Relaxed structures: Pm-3m KTaO3(100) on P4/nmm BaHfN2(001)

2 cells of KTaO3(100) on 2 of BaHfN2(001), with [01-1] along [110]; the film is strained by +3.5% and +3.5% in the plane and −1.1% along its normal. The learned potential PET-MAD placed the film on the substrate, for up to three pairs of terminations. DFT then relaxed up to 6 Å on each side of the interface, with the rest of the substrate held and the rest of the film rigid, and the same atoms of each slab alone.

The interface (12 Ba, 12 Hf, 10 K, 24 N, 30 O and 10 Ta atoms), relaxed in r2SCAN+rVV10:
98
Lattice="4.1228 4.1228 0 -4.1228 4.1228 0 0 0 60.48" pbc="T T F"
Ba 0.004 2.057 7.641
Ba 0.004 6.18 7.641
N -2.068 4.116 7.99
N 2.055 4.116 7.99
Hf -2.062 4.12 9.953
Hf 2.061 4.12 9.953
N 0 4.122 10.674
N -2.06 6.182 10.676
N 2.062 6.182 10.676
N 0 8.244 10.674
Hf 0.001 2.061 11.386
Hf 0.001 6.183 11.386
N 0 2.061 13.364
N 0 6.184 13.364
Ba -2.061 4.123 13.582
Ba 2.061 4.123 13.582
Ba 0 2.061 16.113
Ba 0 6.184 16.113
N -2.061 4.123 16.331
N 2.061 4.123 16.331
Hf -2.061 4.123 18.311
Hf 2.061 4.123 18.311
N 0 0 19.026
N -2.061 2.061 19.026
N 2.061 2.061 19.026
N 0 4.123 19.026
Hf 0 2.061 19.74
Hf 0 6.184 19.74
N 0 2.061 21.72
N 0 6.184 21.72
Ba -2.061 4.123 21.938
Ba 2.061 4.123 21.938
Ba 0 2.061 24.469
Ba 0 6.184 24.469
N -2.061 4.123 24.687
N 2.061 4.123 24.687
Hf -2.061 4.124 26.67
Hf 2.062 4.124 26.658
N -0.003 0.008 27.372
N -2.054 2.06 27.372
N 2.055 2.067 27.369
N 0.004 4.118 27.37
Hf 0.001 2.064 28.103
Hf 0 6.185 28.077
N -0.007 6.194 30.024
N 0.002 2.064 30.084
Ba 2.076 4.121 30.253
Ba -2.065 4.12 30.436
K 0.042 2.128 33.004
O -2.051 4.155 33.084
O -0.062 0.086 34.947
O -2.002 2.026 34.95
O 2.082 2.168 34.93
O 0.08 4.171 34.932
Ta -1.875 4.335 34.87
Ta 2.186 4.275 35.168
K 0.08 2.169 37.004
O -2.01 4.201 37
O 2.124 4.211 37.005
K 0.103 6.314 36.971
O 0.069 0.096 38.979
O -1.992 2.157 38.979
O 2.13 2.157 38.979
Ta -1.992 4.219 38.979
O 0.069 4.219 38.979
Ta 2.13 4.219 38.979
K 0.069 2.157 40.947
O -1.992 4.219 40.947
O 2.13 4.219 40.947
K 0.069 6.28 40.947
O 0.069 0.096 42.916
O -1.992 2.157 42.916
O 2.13 2.157 42.916
Ta -1.992 4.219 42.916
O 0.069 4.219 42.916
Ta 2.13 4.219 42.916
K 0.069 2.157 44.884
O -1.992 4.219 44.884
O 2.13 4.219 44.884
K 0.069 6.28 44.884
O 0.069 0.096 46.853
O -1.992 2.157 46.853
O 2.13 2.157 46.853
Ta -1.992 4.219 46.853
O 0.069 4.219 46.853
Ta 2.13 4.219 46.853
O -1.996 4.208 48.828
O 2.115 4.203 48.799
K 0.081 6.289 48.843
K 0.1 2.183 48.881
Ta -1.937 4.27 50.672
O -2.034 2.173 50.907
O -4.032 4.169 50.904
O -0.056 4.218 50.898
O -1.991 6.15 50.896
Ta 2.242 4.327 51.007
O 2.098 4.178 52.769
K 0.056 6.262 52.854

The strained slab of Pm-3m KTaO3(100) alone (10 K, 30 O and 10 Ta atoms), relaxed in r2SCAN+rVV10:
50
Lattice="4.1228 4.1228 0 -4.1228 4.1228 0 0 0 33.6" pbc="T T F"
K 0.044 2.144 6.896
O -2.041 4.18 6.958
Ta -1.89 4.333 8.721
O -0.065 0.097 8.821
O -2.002 2.035 8.822
O 2.074 2.184 8.806
O 0.084 4.173 8.807
Ta 2.175 4.276 9.05
K 0.093 6.316 10.846
K 0.074 2.174 10.882
O -2.014 4.21 10.905
O 2.122 4.222 10.889
O 0.063 0.102 12.864
O -1.999 2.164 12.864
O 2.124 2.164 12.864
Ta -1.999 4.225 12.864
O 0.063 4.225 12.864
Ta 2.124 4.225 12.864
K 0.063 2.164 14.832
O -1.999 4.225 14.832
O 2.124 4.225 14.832
K 0.063 6.286 14.832
O 0.063 0.102 16.801
O -1.999 2.164 16.801
O 2.124 2.164 16.801
Ta -1.999 4.225 16.801
O 0.063 4.225 16.801
Ta 2.124 4.225 16.801
K 0.063 2.164 18.769
O -1.999 4.225 18.769
O 2.124 4.225 18.769
K 0.063 6.286 18.769
O 0.063 0.102 20.738
O -1.999 2.164 20.738
O 2.124 2.164 20.738
Ta -1.999 4.225 20.738
O 0.063 4.225 20.738
Ta 2.124 4.225 20.738
O -2.002 4.215 22.713
O 2.109 4.209 22.683
K 0.075 6.296 22.728
K 0.094 2.189 22.766
Ta -1.943 4.276 24.557
O -2.04 2.18 24.792
O -4.038 4.176 24.789
O -0.062 4.224 24.783
O -1.997 6.157 24.781
Ta 2.236 4.333 24.892
O 2.091 4.184 26.654
K 0.05 6.268 26.739
